Relaxed structures from a DFT study of these cases:
- MoO2Cl2 adsorbed on a full inhibitor layer of (diethylamino)trimethylsilane (bound by SiMe3(NEt2) + H* → SiC3H9* + C4H11N; 2.7 per nm²) on amorphous Al2O3 with 7.2 OH per nm²
- the reaction O-H* + MoO2Cl2 → O-MoO2Cl* + HCl at a full inhibitor layer of (diethylamino)trimethylsilane (bound by SiMe3(NEt2) + H* → SiC3H9* + C4H11N; 2.7 per nm²) on amorphous Al2O3 with 7.2 OH per nm²
- the reaction O-[C3H9Si]* + MoO2Cl2 → O-MoOCl2(O[C3H9Si])* at a full inhibitor layer of (diethylamino)trimethylsilane (bound by SiMe3(NEt2) + H* → SiC3H9* + C4H11N; 2.7 per nm²) on amorphous Al2O3 with 7.2 OH per nm²
- MoO2Cl2 adsorbed on a full inhibitor layer of (diethylamino)trimethylsilane (bound by SiMe3(NEt2) + H* → SiC3H9* + C4H11N; 2.7 per nm²), less one molecule per cell, on amorphous Al2O3 with 7.2 OH per nm²
- the reaction O-H* + MoO2Cl2 → O-MoO2Cl* + HCl at a full inhibitor layer of (diethylamino)trimethylsilane (bound by SiMe3(NEt2) + H* → SiC3H9* + C4H11N; 2.7 per nm²), less one molecule per cell, on amorphous Al2O3 with 7.2 OH per nm²
- the reaction O-[C3H9Si]* + MoO2Cl2 → O-MoO2Cl* + [C3H9Si]Cl at a full inhibitor layer of (diethylamino)trimethylsilane (bound by SiMe3(NEt2) + H* → SiC3H9* + C4H11N; 2.7 per nm²), less one molecule per cell, on amorphous Al2O3 with 7.2 OH per nm²

They can include metastable forms and reference structures, such as a clean host or a free molecule. Learned potentials proposed many of the starting structures, and made any amorphous part.

A slab (Al36C9Cl2H38MoO63Si3), relaxed in r2SCAN+rVV10 with the first 52 atoms held:
152
Lattice="10.3634 0 0 -0.0736 10.699 0 0 0 27.5" pbc="T T F"
H 0.559 4.656 6
H 9.607 0.713 6.199
H 5.632 10.403 6.731
O 0.467 5.129 6.829
O 9.748 10.666 6.761
H 9.216 6.821 7.071
O 5.081 10.394 7.52
H 5.85 3.325 7.611
H 1.074 0.032 7.696
O 8.667 6.339 7.703
O 9.895 2.857 7.856
O 7.309 9.059 7.923
O 7.394 1.112 8.008
O 5.21 2.731 8.013
O 2.407 3.369 8.13
Al 9.449 4.684 8.081
Al 1.776 5.05 8.104
O 2.843 6.349 8.106
Al 8.641 10.293 8.097
O 1.708 0.529 8.281
Al 1.059 2.227 8.485
Al 5.694 1.061 8.626
O 7.882 4.029 8.639
O 9.609 8.793 8.656
Al 8.473 2.212 8.85
Al 5.698 9.097 8.78
Al 8.071 7.672 8.858
O 3.776 9.044 9.201
Al 3.864 3.176 9.336
O 0.419 4.942 9.326
O 9.387 0.712 9.424
Al 3.141 7.388 9.432
O 4.031 1.361 9.509
O 6.329 7.542 9.528
Al 2.936 10.63 9.5
O 5.972 10.427 9.972
Al 6.879 4.149 10.114
O 0.801 2.328 10.245
O 5.134 4.168 10.174
Al 10.305 8.272 10.16
O 1.593 7.613 10.329
O 9.011 7.104 10.36
O 7.605 2.534 10.503
O 2.728 4.054 10.619
Al 0.226 0.58 10.739
O 4.096 6.629 10.674
Al 0.954 4.024 10.781
O 1.936 10.629 10.955
O 7.274 5.504 11.122
Al 5.875 6.843 11.183
O 9.971 9.604 11.252
Al 4.009 4.947 11.604
Al 5.889 10.114 11.636
Al 8.89 5.926 11.727
O 10.062 4.544 11.968
Al 8.013 1.82 12.092
Al 1.989 7.274 12.072
O 9.732 1.323 12.198
O 6.371 8.445 12.195
O 4.382 10.534 12.48
O 6.866 0.565 12.577
O 2.469 5.647 12.551
O 5.237 5.976 12.617
O 0.271 7.43 12.662
Al 2.546 10.396 12.693
O 4.508 3.597 12.786
Al 10.1 9.143 12.904
O 2.736 8.529 13.06
O 7.642 3.115 13.204
O 2.293 1.454 13.273
O 0.882 10.252 13.534
O 8.615 5.911 13.554
Al 0.371 1.241 13.709
Al 3.508 2.553 13.764
Al 6.026 3.352 13.791
Al 9.654 4.33 13.865
Al 7.067 8.489 13.875
Al 5.35 0.233 14.011
O 8.813 8.631 13.954
Al 2.256 5.394 14.281
Al 5.159 6.147 14.32
O 0.218 2.884 14.417
Al 9.963 7.025 14.422
O 5.06 1.909 14.471
O 0.559 5.504 14.553
H 1.605 3.341 14.803
O 2.58 3.712 14.774
O 3.502 6.555 14.841
O 6.496 7.154 14.845
O 6.59 9.978 14.771
O 9.377 0.856 14.905
O 6.03 4.714 14.917
Al 2.854 8.333 14.936
O 3.815 10.023 14.866
O 0.998 8.06 15.149
Al 7.63 5.632 15.295
O 8.634 4.127 15.434
Al 8.027 10.631 15.639
Al 9.222 2.474 15.825
H 3.684 10.287 15.791
O 8.947 6.807 15.939
H 0.791 8.318 16.057
H 1.641 0.285 16.327
H 8.673 7.691 16.281
H 2.609 1.778 16.356
O 7.592 1.473 16.468
O 3.058 8.484 16.699
O 8.545 9.364 16.728
H 4.59 2.575 16.804
C 2.157 1.001 16.976
H 5.292 10.12 17.118
H 3.208 5.238 17.218
O 10.089 2.419 17.313
H 5.693 3.826 17.306
O 7.046 5.746 17.3
H 2.952 0.463 17.498
H 4.723 6.069 17.511
C 5.29 2.856 17.589
H 0.602 6.572 17.577
H 8.322 9.443 17.656
Si 6.588 1.552 17.801
C 3.71 5.933 17.895
Si 2.842 7.581 18.03
C 5.68 10.594 18.021
Si 0.918 1.748 18.166
C 1.022 7.253 18.322
H 0.436 8.176 18.312
H 4.722 2.976 18.516
H 6.34 9.866 18.498
H 4.911 0.031 18.703
H 2.114 3.86 18.675
H 9.995 10.35 18.732
O 9.128 4.957 18.88
H 3.781 5.444 18.869
Mo 7.708 5.82 18.876
C 0.356 0.341 19.275
H 8.297 2.633 19.29
C 1.718 3.03 19.261
H 0.878 6.787 19.302
C 7.579 1.816 19.356
H 4.616 8.466 19.544
H 8.149 0.911 19.575
Cl 8.082 7.904 19.621
C 3.525 8.417 19.562
H 1.15 10.465 19.611
H 3.152 9.435 19.693
H 2.536 2.607 19.852
H 0.98 3.439 19.957
H 10.193 0.69 20.164
H 6.908 1.992 20.2
Cl 6.311 4.898 20.349
H 3.232 7.842 20.445

A slab (Al36C9Cl2H38MoO63Si3), relaxed in r2SCAN+rVV10 with the first 52 atoms held:
152
Lattice="10.3634 0 0 -0.0736 10.699 0 0 0 27.5" pbc="T T F"
H 0.559 4.656 6
H 9.607 0.713 6.199
H 5.632 10.403 6.731
O 0.467 5.129 6.829
O 9.748 10.666 6.761
H 9.216 6.821 7.071
O 5.081 10.394 7.52
H 5.85 3.325 7.611
H 1.074 0.032 7.696
O 8.667 6.339 7.703
O 9.895 2.857 7.856
O 7.309 9.059 7.923
O 7.394 1.112 8.008
O 5.21 2.731 8.013
O 2.407 3.369 8.13
Al 9.449 4.684 8.081
Al 1.776 5.05 8.104
O 2.843 6.349 8.106
Al 8.641 10.293 8.097
O 1.708 0.529 8.281
Al 1.059 2.227 8.485
Al 5.694 1.061 8.626
O 7.882 4.029 8.639
O 9.609 8.793 8.656
Al 8.473 2.212 8.85
Al 5.698 9.097 8.78
Al 8.071 7.672 8.858
O 3.776 9.044 9.201
Al 3.864 3.176 9.336
O 0.419 4.942 9.326
O 9.387 0.712 9.424
Al 3.141 7.388 9.432
O 4.031 1.361 9.509
O 6.329 7.542 9.528
Al 2.936 10.63 9.5
O 5.972 10.427 9.972
Al 6.879 4.149 10.114
O 0.801 2.328 10.245
O 5.134 4.168 10.174
Al 10.305 8.272 10.16
O 1.593 7.613 10.329
O 9.011 7.104 10.36
O 7.605 2.534 10.503
O 2.728 4.054 10.619
Al 0.226 0.58 10.739
O 4.096 6.629 10.674
Al 0.954 4.024 10.781
O 1.936 10.629 10.955
O 7.274 5.504 11.122
Al 5.875 6.843 11.183
O 9.971 9.604 11.252
Al 4.009 4.947 11.604
Al 5.892 10.113 11.636
Al 8.891 5.928 11.727
O 10.063 4.547 11.966
Al 8.016 1.818 12.09
Al 1.989 7.272 12.074
O 9.735 1.325 12.195
O 6.374 8.442 12.191
O 4.388 10.532 12.479
O 6.871 0.561 12.58
O 2.475 5.65 12.563
O 5.232 5.982 12.621
O 0.27 7.428 12.659
Al 2.553 10.396 12.691
O 4.511 3.595 12.781
Al 10.105 9.142 12.904
O 2.74 8.526 13.061
O 7.643 3.115 13.197
O 2.299 1.456 13.274
O 0.889 10.253 13.529
O 8.613 5.916 13.551
Al 0.381 1.244 13.702
Al 3.514 2.557 13.766
Al 6.028 3.35 13.786
Al 9.654 4.334 13.86
Al 7.068 8.478 13.869
Al 5.362 0.233 14.011
O 8.814 8.633 13.955
Al 2.255 5.398 14.293
Al 5.153 6.149 14.324
O 0.224 2.89 14.407
Al 9.954 7.024 14.423
O 5.065 1.909 14.47
O 0.555 5.505 14.556
H 1.6 3.343 14.79
O 2.58 3.712 14.777
O 6.494 7.151 14.846
O 6.602 9.967 14.77
O 9.39 0.86 14.891
O 6.021 4.711 14.911
O 3.499 6.557 14.875
Al 2.845 8.344 14.935
O 3.821 10.031 14.858
O 0.991 8.057 15.137
Al 7.621 5.625 15.302
O 8.628 4.124 15.418
Al 8.05 10.617 15.619
Al 9.213 2.473 15.807
H 3.684 10.281 15.785
O 8.938 6.802 15.943
H 0.785 8.319 16.043
H 2.421 1.539 16.166
H 8.67 7.676 16.308
O 7.594 1.462 16.432
H 1.562 0.108 16.749
O 3.015 8.561 16.694
O 8.57 9.38 16.741
H 4.521 2.498 16.922
C 2.118 0.996 17.065
H 5.252 10.118 17.062
H 5.711 3.749 17.177
O 10.065 2.438 17.302
O 7.028 5.667 17.273
H 0.875 6.303 17.446
H 3.023 0.657 17.575
C 5.315 2.824 17.594
H 4.194 5.79 17.566
H 8.831 9.649 17.622
H 2.333 4.186 17.716
Si 6.601 1.5 17.773
C 5.685 10.546 17.967
Si 1.041 2.1 18.13
Si 2.799 7.811 18.112
H 0.326 7.855 18.077
C 1.082 7.069 18.196
C 4.133 6.527 18.368
H 5.08 7.079 18.396
H 6.366 9.792 18.369
H 4.861 3.046 18.561
C 1.958 3.655 18.594
H 4.874 10.671 18.688
O 9.153 4.972 18.813
Mo 7.691 5.758 18.848
H 1.29 4.33 19.132
H 2.81 3.44 19.243
H 0.914 6.623 19.179
C 7.636 1.707 19.307
H 8.286 2.581 19.286
H 4.008 5.997 19.314
H 8.291 0.839 19.416
H 2.446 9.932 19.383
H 0.213 0.224 19.588
Cl 8.014 7.856 19.575
C 2.922 8.971 19.578
C 0.665 1.209 19.737
H 3.956 9.157 19.871
H 7 1.752 20.195
H 1.587 1.058 20.305
H -0.011 1.795 20.362
Cl 6.449 4.724 20.386
H 2.415 8.527 20.44

A slab (Al36C9H38O61Si3), relaxed in r2SCAN+rVV10 with the first 52 atoms held:
147
Lattice="10.3634 0 0 -0.0736 10.699 0 0 0 27.5" pbc="T T F"
H 0.559 4.656 6
H 9.607 0.713 6.199
H 5.632 10.403 6.731
O 0.467 5.129 6.829
O 9.748 10.666 6.761
H 9.216 6.821 7.071
O 5.081 10.394 7.52
H 5.85 3.325 7.611
H 1.074 0.032 7.696
O 8.667 6.339 7.703
O 9.895 2.857 7.856
O 7.309 9.059 7.923
O 7.394 1.112 8.008
O 5.21 2.731 8.013
O 2.407 3.369 8.13
Al 9.449 4.684 8.081
Al 1.776 5.05 8.104
O 2.843 6.349 8.106
Al 8.641 10.293 8.097
O 1.708 0.529 8.281
Al 1.059 2.227 8.485
Al 5.694 1.061 8.626
O 7.882 4.029 8.639
O 9.609 8.793 8.656
Al 8.473 2.212 8.85
Al 5.698 9.097 8.78
Al 8.071 7.672 8.858
O 3.776 9.044 9.201
Al 3.864 3.176 9.336
O 0.419 4.942 9.326
O 9.387 0.712 9.424
Al 3.141 7.388 9.432
O 4.031 1.361 9.509
O 6.329 7.542 9.528
Al 2.936 10.63 9.5
O 5.972 10.427 9.972
Al 6.879 4.149 10.114
O 0.801 2.328 10.245
O 5.134 4.168 10.174
Al 10.305 8.272 10.16
O 1.593 7.613 10.329
O 9.011 7.104 10.36
O 7.605 2.534 10.503
O 2.728 4.054 10.619
Al 0.226 0.58 10.739
O 4.096 6.629 10.674
Al 0.954 4.024 10.781
O 1.936 10.629 10.955
O 7.274 5.504 11.122
Al 5.875 6.843 11.183
O 9.971 9.604 11.252
Al 4.009 4.947 11.604
Al 5.879 10.114 11.637
Al 8.893 5.924 11.71
O 10.069 4.546 11.965
Al 8.004 1.813 12.091
Al 1.989 7.279 12.079
O 9.727 1.319 12.205
O 6.369 8.451 12.201
O 4.38 10.544 12.484
O 6.87 0.548 12.584
O 2.469 5.651 12.555
O 5.236 5.974 12.618
O 0.28 7.435 12.678
Al 2.545 10.397 12.693
O 4.495 3.601 12.787
Al 10.094 9.14 12.903
O 2.74 8.532 13.068
O 7.602 3.116 13.172
O 2.291 1.445 13.28
O 8.626 5.92 13.521
O 0.879 10.242 13.538
Al 0.362 1.228 13.724
Al 3.503 2.55 13.766
Al 6.008 3.35 13.791
Al 9.7 4.334 13.846
Al 7.071 8.518 13.883
Al 5.36 0.237 14.021
O 8.82 8.611 13.962
Al 2.255 5.397 14.286
Al 5.143 6.158 14.32
O 0.235 2.883 14.407
O 5.056 1.916 14.472
Al 9.957 7.045 14.459
O 0.556 5.516 14.557
H 1.6 3.335 14.793
O 2.577 3.712 14.768
O 6.498 7.153 14.811
O 6.61 9.999 14.801
O 9.374 0.867 14.931
O 6.03 4.725 14.921
O 3.496 6.55 14.858
Al 2.86 8.343 14.941
O 3.858 10.014 14.868
Al 7.65 5.626 15.111
O 1.006 8.041 15.196
O 8.626 4.133 15.354
Al 8.013 10.674 15.707
Al 9.21 2.505 15.821
H 3.813 10.184 15.823
O 8.864 6.747 15.946
H 2.196 1.135 16.007
H 0.864 8.217 16.135
H 8.577 7.589 16.358
O 7.613 1.555 16.474
H 1.014 0.009 16.663
O 3.112 8.515 16.683
O 8.443 9.397 16.813
C 1.792 0.728 16.94
H 4.504 1.718 16.952
O 10.047 2.551 17.33
H 2.45 3.982 17.266
H 5.14 0.123 17.421
H 2.592 0.172 17.428
H 6.23 4.215 17.404
H 4.15 5.621 17.401
C 5.08 1.18 17.705
H 1.008 6.372 17.675
H 8.834 9.621 17.659
Si 6.794 1.871 17.903
Si 1.064 2.068 18.023
H 5.338 6.807 17.96
Si 3.074 7.754 18.116
C 2.231 3.511 18.225
C 6.8 3.705 18.182
H 7.823 4.092 18.187
C 4.346 6.385 18.155
C 1.336 7.108 18.416
H 0.618 7.938 18.4
H 4.527 1.217 18.647
H 3.182 3.22 18.676
H 1.778 4.269 18.868
H 6.339 3.951 19.142
H 4.384 5.884 19.125
H 7.456 10.588 19.205
C 7.592 0.974 19.325
H 8.635 1.26 19.441
H 1.242 6.639 19.399
H 4.496 9.345 19.397
C 3.482 8.949 19.497
H 2.791 9.794 19.524
H 0.299 0.376 19.724
C 0.811 1.342 19.733
H 1.787 1.184 20.201
H 7.071 1.222 20.254
H 0.247 2.015 20.383
H 3.421 8.445 20.466

A slab (Al36C9H38O61Si3), relaxed in r2SCAN+rVV10 with the first 52 atoms held:
147
Lattice="10.3634 0 0 -0.0736 10.699 0 0 0 27.5" pbc="T T F"
H 0.559 4.656 6
H 9.607 0.713 6.199
H 5.632 10.403 6.731
O 0.467 5.129 6.829
O 9.748 10.666 6.761
H 9.216 6.821 7.071
O 5.081 10.394 7.52
H 5.85 3.325 7.611
H 1.074 0.032 7.696
O 8.667 6.339 7.703
O 9.895 2.857 7.856
O 7.309 9.059 7.923
O 7.394 1.112 8.008
O 5.21 2.731 8.013
O 2.407 3.369 8.13
Al 9.449 4.684 8.081
Al 1.776 5.05 8.104
O 2.843 6.349 8.106
Al 8.641 10.293 8.097
O 1.708 0.529 8.281
Al 1.059 2.227 8.485
Al 5.694 1.061 8.626
O 7.882 4.029 8.639
O 9.609 8.793 8.656
Al 8.473 2.212 8.85
Al 5.698 9.097 8.78
Al 8.071 7.672 8.858
O 3.776 9.044 9.201
Al 3.864 3.176 9.336
O 0.419 4.942 9.326
O 9.387 0.712 9.424
Al 3.141 7.388 9.432
O 4.031 1.361 9.509
O 6.329 7.542 9.528
Al 2.936 10.63 9.5
O 5.972 10.427 9.972
Al 6.879 4.149 10.114
O 0.801 2.328 10.245
O 5.134 4.168 10.174
Al 10.305 8.272 10.16
O 1.593 7.613 10.329
O 9.011 7.104 10.36
O 7.605 2.534 10.503
O 2.728 4.054 10.619
Al 0.226 0.58 10.739
O 4.096 6.629 10.674
Al 0.954 4.024 10.781
O 1.936 10.629 10.955
O 7.274 5.504 11.122
Al 5.875 6.843 11.183
O 9.971 9.604 11.252
Al 4.009 4.947 11.604
Al 5.88 10.116 11.638
Al 8.896 5.924 11.708
O 10.068 4.545 11.963
Al 8.005 1.814 12.091
Al 1.988 7.277 12.078
O 9.727 1.32 12.202
O 6.366 8.452 12.201
O 4.381 10.541 12.49
O 6.87 0.55 12.585
O 2.471 5.65 12.56
O 5.234 5.975 12.617
O 0.274 7.429 12.667
Al 2.545 10.4 12.694
O 4.493 3.598 12.793
Al 10.098 9.137 12.903
O 2.734 8.533 13.067
O 7.606 3.117 13.175
O 2.292 1.448 13.281
O 8.623 5.911 13.52
O 0.879 10.246 13.537
Al 0.364 1.232 13.718
Al 3.501 2.551 13.777
Al 6.009 3.35 13.79
Al 9.696 4.329 13.846
Al 7.07 8.522 13.882
Al 5.359 0.235 14.026
O 8.817 8.606 13.952
Al 2.253 5.401 14.291
Al 5.141 6.165 14.319
O 0.237 2.886 14.396
O 5.058 1.913 14.48
Al 9.948 7.04 14.45
O 0.553 5.516 14.555
H 1.608 3.342 14.812
O 2.581 3.72 14.786
O 6.496 7.158 14.81
O 6.615 10.003 14.807
O 9.377 0.867 14.926
O 6.036 4.732 14.908
O 3.493 6.563 14.859
Al 2.843 8.349 14.942
O 3.845 10.016 14.875
Al 7.649 5.621 15.105
O 0.983 8.052 15.17
O 8.629 4.126 15.371
Al 8.026 10.672 15.715
Al 9.237 2.498 15.826
H 3.745 10.233 15.817
O 8.858 6.743 15.938
H 0.825 8.263 16.099
H 2.733 1.747 16.344
H 8.579 7.587 16.352
H 1.714 0.297 16.49
O 7.64 1.546 16.511
O 3.025 8.538 16.696
H 4.778 2.958 16.758
O 8.493 9.385 16.796
C 2.253 1.067 17.052
O 10.171 2.498 17.269
H 4.016 5.55 17.305
H 5.232 10.399 17.347
H 5.94 4.076 17.464
H 0.909 6.253 17.468
H 3.038 0.567 17.625
C 5.442 3.117 17.606
H 8.9 9.605 17.635
H 5.191 6.752 17.847
Si 6.673 1.761 17.866
C 4.211 6.311 18.061
Si 2.926 7.668 18.067
C 5.827 0.134 18.204
Si 1.065 2.01 18.153
H 2.334 4.147 18.176
C 1.19 6.971 18.243
H 0.446 7.778 18.226
H 4.826 3.206 18.504
H 6.459 10.076 18.556
C 1.916 3.476 18.929
H 5.085 0.282 18.992
H 4.278 5.805 19.027
H 8.351 3.056 19.157
H 1.074 6.467 19.205
H -0.028 10.671 19.234
C 7.689 2.211 19.354
H 1.201 4.049 19.524
H 2.727 9.685 19.513
C 0.576 0.871 19.561
H 2.727 3.165 19.593
C 3.251 8.729 19.57
H 8.304 1.376 19.686
H 4.315 8.934 19.693
H 1.474 0.539 20.088
H 7.018 2.479 20.175
H 10.314 1.385 20.293
H 2.906 8.217 20.473

A slab (Al36C9Cl2H38MoO63Si3), relaxed in r2SCAN+rVV10 with the first 52 atoms held:
152
Lattice="10.3634 0 0 -0.0736 10.699 0 0 0 27.5" pbc="T T F"
H 0.559 4.656 6
H 9.607 0.713 6.199
H 5.632 10.403 6.731
O 0.467 5.129 6.829
O 9.748 10.666 6.761
H 9.216 6.821 7.071
O 5.081 10.394 7.52
H 5.85 3.325 7.611
H 1.074 0.032 7.696
O 8.667 6.339 7.703
O 9.895 2.857 7.856
O 7.309 9.059 7.923
O 7.394 1.112 8.008
O 5.21 2.731 8.013
O 2.407 3.369 8.13
Al 9.449 4.684 8.081
Al 1.776 5.05 8.104
O 2.843 6.349 8.106
Al 8.641 10.293 8.097
O 1.708 0.529 8.281
Al 1.059 2.227 8.485
Al 5.694 1.061 8.626
O 7.882 4.029 8.639
O 9.609 8.793 8.656
Al 8.473 2.212 8.85
Al 5.698 9.097 8.78
Al 8.071 7.672 8.858
O 3.776 9.044 9.201
Al 3.864 3.176 9.336
O 0.419 4.942 9.326
O 9.387 0.712 9.424
Al 3.141 7.388 9.432
O 4.031 1.361 9.509
O 6.329 7.542 9.528
Al 2.936 10.63 9.5
O 5.972 10.427 9.972
Al 6.879 4.149 10.114
O 0.801 2.328 10.245
O 5.134 4.168 10.174
Al 10.305 8.272 10.16
O 1.593 7.613 10.329
O 9.011 7.104 10.36
O 7.605 2.534 10.503
O 2.728 4.054 10.619
Al 0.226 0.58 10.739
O 4.096 6.629 10.674
Al 0.954 4.024 10.781
O 1.936 10.629 10.955
O 7.274 5.504 11.122
Al 5.875 6.843 11.183
O 9.971 9.604 11.252
Al 4.009 4.947 11.604
Al 5.878 10.12 11.643
Al 8.893 5.921 11.702
O 10.063 4.54 11.955
Al 8.007 1.812 12.09
Al 2.003 7.283 12.078
O 9.726 1.306 12.218
O 6.377 8.461 12.208
O 4.377 10.54 12.504
O 6.872 0.552 12.583
O 2.476 5.651 12.551
O 5.235 5.976 12.612
O 0.286 7.436 12.657
Al 2.537 10.391 12.694
O 4.496 3.593 12.788
Al 10.095 9.139 12.902
O 2.748 8.532 13.076
O 7.618 3.116 13.177
O 2.297 1.43 13.302
O 8.629 5.925 13.506
O 0.876 10.238 13.538
Al 0.353 1.213 13.748
Al 3.507 2.542 13.773
Al 6.015 3.343 13.788
Al 9.689 4.327 13.833
Al 7.094 8.537 13.89
Al 5.344 0.226 14.041
O 8.842 8.595 13.981
Al 2.271 5.389 14.281
Al 5.162 6.167 14.313
O 0.212 2.873 14.397
Al 9.978 7.038 14.412
O 5.06 1.911 14.481
O 0.569 5.503 14.528
H 1.615 3.332 14.816
O 2.58 3.705 14.772
O 6.532 7.154 14.789
O 6.624 10.021 14.811
O 6.043 4.73 14.892
O 3.514 6.537 14.854
O 3.896 9.965 14.922
O 9.391 0.839 15.003
Al 2.875 8.322 14.968
Al 7.647 5.633 15.106
O 1.019 8.038 15.158
O 8.64 4.155 15.362
Al 8.019 0.08 15.759
Al 9.244 2.537 15.844
O 8.94 6.709 15.927
H 3.878 10.11 15.884
H 2.081 0.981 16.028
H 0.861 8.21 16.095
O 7.602 1.686 16.46
H 9.439 6.188 16.572
O 3.099 8.433 16.723
H 0.853 10.603 16.812
C 1.726 0.627 17.004
H 4.512 1.458 16.987
H 1.206 5.919 17.125
O 8.14 9.665 17.114
H 5.679 4.146 17.153
O 10.141 2.636 17.304
H 2.752 3.762 17.296
H 5.29 10.663 17.444
H 2.547 0.087 17.476
C 5.172 1.004 17.729
O 6.928 7.081 17.717
H 0.301 7.336 17.737
H 4.31 5.763 17.832
Si 6.733 2.02 17.872
H 7.262 4.414 17.916
C 1.153 6.677 17.913
C 6.344 3.822 17.951
Si 1.09 2.042 18.055
Si 2.743 7.658 18.116
C 2.403 3.352 18.246
Mo 7.654 8.452 18.381
C 4.039 6.439 18.643
H 4.633 0.97 18.678
H 3.274 2.964 18.781
H 2.004 4.177 18.839
H 0.928 6.157 18.847
H 5.866 4.055 18.906
H 4.951 6.912 18.998
H 8.241 0.641 19.327
O 9.026 7.94 19.253
H 1.507 9.432 19.341
C 7.743 1.607 19.369
H 8.515 2.369 19.478
H 3.646 5.828 19.46
C 2.443 8.889 19.486
H 3.249 9.623 19.56
H 0.072 0.56 19.815
C 0.744 1.419 19.78
Cl 6.184 9.244 19.901
H 9.154 6.284 19.971
H 1.686 1.114 20.245
H 7.116 1.622 20.264
H 0.313 2.207 20.403
Cl 9.12 5.053 20.398
H 2.377 8.374 20.448

A slab (Al36C9ClH37MoO63Si3), relaxed in r2SCAN+rVV10 with the first 52 atoms held:
150
Lattice="10.3634 0 0 -0.0736 10.699 0 0 0 27.5" pbc="T T F"
H 0.559 4.656 6
H 9.607 0.713 6.199
H 5.632 10.403 6.731
O 0.467 5.129 6.829
O 9.748 10.666 6.761
H 9.216 6.821 7.071
O 5.081 10.394 7.52
H 5.85 3.325 7.611
H 1.074 0.032 7.696
O 8.667 6.339 7.703
O 9.895 2.857 7.856
O 7.309 9.059 7.923
O 7.394 1.112 8.008
O 5.21 2.731 8.013
O 2.407 3.369 8.13
Al 9.449 4.684 8.081
Al 1.776 5.05 8.104
O 2.843 6.349 8.106
Al 8.641 10.293 8.097
O 1.708 0.529 8.281
Al 1.059 2.227 8.485
Al 5.694 1.061 8.626
O 7.882 4.029 8.639
O 9.609 8.793 8.656
Al 8.473 2.212 8.85
Al 5.698 9.097 8.78
Al 8.071 7.672 8.858
O 3.776 9.044 9.201
Al 3.864 3.176 9.336
O 0.419 4.942 9.326
O 9.387 0.712 9.424
Al 3.141 7.388 9.432
O 4.031 1.361 9.509
O 6.329 7.542 9.528
Al 2.936 10.63 9.5
O 5.972 10.427 9.972
Al 6.879 4.149 10.114
O 0.801 2.328 10.245
O 5.134 4.168 10.174
Al 10.305 8.272 10.16
O 1.593 7.613 10.329
O 9.011 7.104 10.36
O 7.605 2.534 10.503
O 2.728 4.054 10.619
Al 0.226 0.58 10.739
O 4.096 6.629 10.674
Al 0.954 4.024 10.781
O 1.936 10.629 10.955
O 7.274 5.504 11.122
Al 5.875 6.843 11.183
O 9.971 9.604 11.252
Al 4.009 4.947 11.604
Al 5.886 10.134 11.641
Al 8.889 5.918 11.724
O 10.051 4.531 11.962
Al 8.022 1.829 12.094
Al 2.015 7.276 12.064
O 9.734 1.312 12.215
O 6.376 8.459 12.184
O 2.464 5.641 12.541
O 4.382 10.549 12.497
O 6.872 0.581 12.574
O 5.244 5.973 12.613
O 0.294 7.435 12.641
Al 2.545 10.395 12.689
O 4.511 3.594 12.794
Al 10.11 9.143 12.898
O 2.765 8.53 13.05
O 7.667 3.129 13.219
O 2.298 1.44 13.305
O 0.889 10.242 13.53
O 8.626 5.923 13.555
Al 0.359 1.22 13.742
Al 3.516 2.546 13.778
Al 6.033 3.348 13.8
Al 7.092 8.496 13.846
Al 9.598 4.31 13.868
Al 5.344 0.226 14.036
O 8.842 8.595 13.962
Al 2.251 5.376 14.269
Al 5.178 6.146 14.315
O 0.168 2.864 14.432
Al 9.984 7.023 14.356
O 5.072 1.91 14.484
O 0.549 5.482 14.54
H 1.602 3.326 14.821
O 2.565 3.696 14.774
O 3.516 6.513 14.817
O 6.532 7.161 14.811
O 6.612 9.98 14.755
O 6.012 4.705 14.933
Al 2.901 8.3 14.929
O 3.876 9.971 14.904
O 9.398 0.798 14.977
O 1.05 8.03 15.113
Al 7.566 5.6 15.414
O 8.621 4.135 15.477
Al 7.999 10.625 15.687
Al 9.222 2.466 15.875
H 3.867 10.116 15.865
H 1.962 0.718 16.043
O 9.1 6.78 15.99
H 0.874 8.236 16.039
O 7.621 1.468 16.51
H 9.669 6.165 16.486
O 3.174 8.355 16.683
O 8.244 9.271 16.812
H 0.7 10.393 16.843
H 4.495 1.269 16.946
C 1.601 0.386 17.024
H 1.257 5.792 17.076
O 7.109 6.173 17.169
H 2.733 3.458 17.309
H 5.218 10.407 17.31
O 10.099 2.491 17.357
H 5.853 3.907 17.384
H 4.046 5.345 17.351
H 2.333 10.52 17.494
C 5.125 0.731 17.658
H 0.486 7.272 17.726
Mo 7.813 7.725 17.691
Si 6.723 1.657 17.925
C 1.279 6.543 17.872
Si 2.928 7.426 18
Si 1.023 1.816 18.08
C 6.402 3.447 18.204
C 4.128 6.022 18.205
C 2.383 3.075 18.269
H 7.339 3.992 18.337
H 5.173 6.284 18.312
H 4.569 0.65 18.595
H 3.245 2.667 18.8
H 2.018 3.926 18.847
H 1.043 6.037 18.81
O 9.007 7.396 18.818
H 5.811 3.586 19.113
H 3.841 5.443 19.087
Cl 6.206 8.525 19.057
H 8.145 0.032 19.185
C 7.659 0.987 19.381
C 2.801 8.517 19.516
H 1.825 9.01 19.539
H 3.564 9.296 19.541
H 8.428 1.701 19.673
H 0.024 0.285 19.804
C 0.687 1.15 19.795
H 1.64 0.836 20.231
H 6.984 0.846 20.229
H 2.892 7.93 20.433
H 0.261 1.907 20.458
